Relaxed point defects in SbSe2 (Cmc21)

Each is one defect in a periodic cell, named by the atoms that it adds and removes. Nearby atoms may have rearranged, and its site needn't be the most stable one. Unless it was free, the lattice is the bulk crystal's, which may come from another functional.

One interstitial H atom (HSb16Se32, charge +1), relaxed in r2SCAN+rVV10:
49
Lattice="6.0882 8.1405 0 4.0588 0 10.0221 10.1469 -8.1405 0" pbc="T T T"
Se 10.253 -2.65 0.913
Se 14.358 -2.648 0.931
H 9.106 2.207 0.904
Se 6.231 -2.611 0.985
Se 8.265 5.508 0.986
Sb 12.267 -0.752 1.665
Sb 8.177 -0.749 1.678
Sb 16.296 -0.721 1.714
Sb 4.124 -0.744 1.782
Se 12.279 -5.353 1.88
Se 8.222 -5.319 1.876
Se 10.106 2.712 1.922
Se 6.135 2.818 1.913
Se 14.342 0.793 3.107
Sb 10.284 -3.885 3.223
Se 10.414 0.711 3.175
Se 2.189 0.802 3.181
Se 6.346 0.82 3.18
Sb 14.245 -3.832 3.276
Sb 6.33 -3.67 3.397
Sb 8.054 4.381 3.362
Se 8.201 -1.907 4.04
Se 12.245 -1.912 3.996
Se 16.293 -1.888 4.045
Se 4.159 -1.932 4.082
Se 14.15 2.596 5.95
Se 12.129 -5.508 5.978
Se 6.058 2.632 5.953
Se 10.109 2.606 5.957
Sb 3.932 0.715 6.681
Sb 7.976 0.73 6.711
Sb 12.031 0.705 6.714
Sb 16.124 0.708 6.731
Se 10.156 -2.841 6.909
Se 14.177 -2.822 6.907
Se 8.095 5.308 6.878
Se 12.219 5.323 6.882
Se 6.009 -0.789 8.1
Se 10.053 -0.81 8.126
Se 14.163 -0.794 8.13
Se 18.236 -0.8 8.092
Sb 14.121 3.847 8.242
Sb 12.085 -4.351 8.329
Sb 16.102 -4.316 8.287
Sb 10 3.805 8.289
Se 14.192 -6.256 9.009
Se 8.1 1.909 9.026
Se 12.085 1.912 9.012
Se 16.215 1.889 9.037

One interstitial H atom (HSb16Se32, charge -1), relaxed in r2SCAN+rVV10:
49
Lattice="6.0882 8.1405 0 4.0588 0 10.0221 10.1469 -8.1405 0" pbc="T T T"
Se 10.155 -2.527 0.816
Se 6.157 -2.594 0.911
Se 14.422 -2.552 0.859
Se 8.232 5.513 0.983
Se 12.228 -5.218 1.523
Se 8.228 -5.425 1.736
Sb 12.231 -0.737 1.681
Sb 8.143 -0.749 1.769
Se 6.135 2.717 1.84
Se 10.144 2.762 1.844
Sb 4.07 -0.755 1.919
Sb 16.319 -0.742 1.875
Sb 10.322 -3.99 2.984
Sb 14.108 -3.977 3.047
Se 10.37 0.785 3.142
Se 14.316 0.802 3.142
Sb 6.185 -3.881 3.21
Se 6.256 0.799 3.241
Sb 8.085 4.228 3.261
Se 2.216 0.6 3.569
Se 12.226 -1.992 3.935
Se 8.167 -2.019 4.011
Se 16.183 -2.1 4.067
Se 10.332 6.004 4.098
H 8.264 7.607 4.542
Se 10.077 2.642 5.933
Se 12.117 -5.47 5.979
Se 6.022 2.673 5.971
Se 14.129 2.65 5.957
Sb 7.926 0.749 6.656
Sb 12.012 0.732 6.654
Sb 16.085 0.737 6.653
Sb 3.934 0.783 6.659
Se 10.146 -2.824 6.896
Se 14.135 -2.843 6.895
Se 12.212 5.317 6.916
Se 8.121 5.356 6.886
Se 14.127 -0.77 8.038
Se 6.005 -0.775 8.101
Se 10.053 -0.775 8.08
Se 18.174 -0.736 8.066
Sb 12.029 -4.288 8.316
Sb 9.998 3.842 8.269
Sb 14.067 3.779 8.325
Sb 16.087 -4.337 8.387
Se 14.208 -6.248 9.003
Se 8.07 1.914 8.987
Se 12.13 1.878 8.984
Se 16.185 1.872 8.991
